Relaxed structures: Fm-3m KCl(100) on P4/mmm K2PdCl4(001)

5 cells of KCl(100) on 2 of K2PdCl4(001), with [031] along [110]; the film is strained by +0.4% and +0.4% in the plane and +0.2% along its normal. The learned potential PET-MAD placed the film on the substrate, for up to three pairs of terminations. DFT then relaxed up to 6 Å on each side of the interface, with the rest of the substrate held and the rest of the film rigid, and the same atoms of each slab alone.

The interface (70 Cl, 50 K and 10 Pd atoms), relaxed in r2SCAN+rVV10:
130
Lattice="7.0043 7.0043 0 -7.0043 7.0043 0 0 0 50.4" pbc="T T F"
K 0.012 3.504 6.585
K 0.012 10.508 6.585
Cl -5.363 5.364 8.296
Cl -1.645 5.363 8.283
Cl 1.641 5.364 8.296
Cl 5.36 5.363 8.283
Pd -0.002 7.001 8.325
Pd 7.002 7.001 8.325
Cl -5.365 8.639 8.289
Cl -1.647 8.635 8.268
Cl 1.639 8.639 8.289
Cl 5.358 8.635 8.268
K -3.5 7.006 10.249
K 3.504 7.006 10.249
K -0.003 3.503 10.355
K -0.003 10.508 10.355
Pd 0 0 12.322
Cl -1.637 1.637 12.322
Cl 1.637 1.637 12.322
Cl -5.367 5.367 12.322
Cl -1.637 5.367 12.322
Cl 1.637 5.367 12.322
Cl 5.367 5.367 12.322
Pd 0 7.004 12.322
Cl -1.637 8.641 12.322
Cl 1.637 8.641 12.322
K 0 3.502 14.327
K -3.502 7.004 14.327
K 3.502 7.004 14.327
K 0 10.506 14.327
Pd 0 0 16.333
Cl -1.637 1.637 16.333
Cl 1.637 1.637 16.333
Cl -5.367 5.367 16.333
Cl -1.637 5.367 16.333
Cl 1.637 5.367 16.333
Cl 5.367 5.367 16.333
Pd 0 7.004 16.333
Cl -1.637 8.641 16.333
Cl 1.637 8.641 16.333
K 0 3.502 18.338
K -3.502 7.004 18.338
K 3.502 7.004 18.338
K 0 10.506 18.338
Pd 0 0 20.344
Cl -1.637 1.637 20.344
Cl 1.637 1.637 20.344
Cl -5.367 5.367 20.344
Cl -1.637 5.367 20.344
Cl 1.637 5.367 20.344
Cl 5.367 5.367 20.344
Pd 0 7.004 20.344
Cl -1.637 8.641 20.344
Cl 1.637 8.641 20.344
K -3.505 7.006 22.328
K 3.5 7.006 22.302
K -0.002 10.507 22.341
K 0.005 3.5 22.43
Cl 1.645 5.372 24.325
Pd 0.031 7.031 24.322
Pd 6.968 6.979 24.329
Cl 5.357 8.64 24.323
Cl -1.586 8.686 24.349
Cl 1.637 8.706 24.309
Cl -1.645 12.311 24.307
Cl 1.583 1.621 24.391
Cl -1.585 5.38 24.367
Cl 1.577 12.324 24.353
K -3.5 6.993 25.962
K 3.497 7.01 25.96
K -0.02 10.51 26.824
Cl -4.226 5.039 28.161
Cl 5.436 6.296 28.168
Cl 1.529 7.698 28.163
Cl -2.821 8.966 28.157
K 2.755 4.666 28.328
K -1.183 6.289 28.321
K -5.865 7.721 28.293
K 4.196 9.334 28.345
Cl -0.028 3.501 28.352
K -4.284 4.9 31.318
Cl 2.758 4.889 31.343
K 5.576 6.243 31.32
Cl -1.425 6.28 31.34
Cl -5.64 7.712 31.328
K 1.375 7.745 31.323
K -2.783 9.093 31.316
K -0.028 3.493 31.423
Cl 4.189 9.102 31.351
Cl -0.029 10.494 31.357
Cl -0.03 3.491 34.456
Cl -4.232 4.892 34.456
K 2.772 4.892 34.456
K -1.431 6.293 34.456
Cl 5.574 6.293 34.456
K -5.633 7.693 34.456
Cl 1.371 7.693 34.456
Cl -2.831 9.094 34.456
K 4.173 9.094 34.456
K -0.03 10.495 34.456
K -0.03 3.491 37.582
K -4.232 4.892 37.582
Cl 2.772 4.892 37.582
Cl -1.431 6.293 37.582
K 5.574 6.293 37.582
Cl -5.633 7.693 37.582
K 1.371 7.693 37.582
K -2.831 9.094 37.582
Cl 4.173 9.094 37.582
Cl -0.03 10.495 37.582
Cl -0.034 3.491 40.708
Cl -4.237 4.891 40.708
K 2.783 4.901 40.709
K -1.419 6.301 40.709
Cl 5.569 6.292 40.708
K -5.622 7.702 40.709
Cl 1.367 7.693 40.708
Cl -2.836 9.094 40.708
K 4.184 9.103 40.709
K -0.018 10.504 40.709
K -0.029 3.492 43.811
K -4.231 4.893 43.811
Cl 2.772 4.891 43.828
Cl -1.43 6.292 43.828
K 5.575 6.294 43.811
Cl -5.633 7.693 43.828
K 1.372 7.695 43.811
K -2.831 9.096 43.811
Cl 4.173 9.094 43.828
Cl -0.03 10.495 43.828

The strained slab of Fm-3m KCl(100) alone (30 Cl and 30 K atoms), relaxed in r2SCAN+rVV10:
60
Lattice="7.0043 7.0043 0 -7.0043 7.0043 0 0 0 28.8" pbc="T T F"
Cl -0.023 3.502 6.594
Cl -4.228 4.903 6.598
K 2.774 4.902 6.625
K -1.423 6.307 6.623
Cl 5.577 6.308 6.601
K -5.624 7.699 6.616
Cl 1.373 7.706 6.598
Cl -2.829 9.104 6.599
K 4.174 9.102 6.634
K -0.028 10.508 6.629
K -0.034 3.491 9.705
K -4.241 4.895 9.708
Cl 2.765 4.897 9.713
Cl -1.434 6.296 9.714
K 5.569 6.297 9.713
Cl -5.638 7.696 9.711
K 1.367 7.695 9.707
K -2.836 9.096 9.714
Cl 4.166 9.101 9.713
Cl -0.035 10.499 9.718
Cl -0.033 3.488 12.835
Cl -4.235 4.888 12.835
K 2.769 4.888 12.835
K -1.434 6.289 12.835
Cl 5.571 6.289 12.835
K -5.636 7.69 12.835
Cl 1.368 7.69 12.835
Cl -2.835 9.091 12.835
K 4.17 9.091 12.835
K -0.033 10.492 12.835
K -0.033 3.488 15.96
K -4.235 4.888 15.96
Cl 2.769 4.888 15.96
Cl -1.434 6.289 15.96
K 5.571 6.289 15.96
Cl -5.636 7.69 15.96
K 1.368 7.69 15.96
K -2.835 9.091 15.96
Cl 4.17 9.091 15.96
Cl -0.033 10.492 15.96
Cl -0.038 3.487 19.086
Cl -4.24 4.888 19.086
K 2.78 4.897 19.088
K -1.423 6.298 19.088
Cl 5.566 6.289 19.086
K -5.625 7.699 19.088
Cl 1.363 7.69 19.086
Cl -2.839 9.091 19.086
K 4.181 9.1 19.088
K -0.022 10.501 19.088
K -0.032 3.489 22.189
K -4.235 4.89 22.189
Cl 2.769 4.888 22.206
Cl -1.434 6.289 22.206
K 5.571 6.291 22.189
Cl -5.636 7.69 22.206
K 1.369 7.692 22.189
K -2.834 9.093 22.189
Cl 4.17 9.091 22.206
Cl -0.033 10.492 22.206
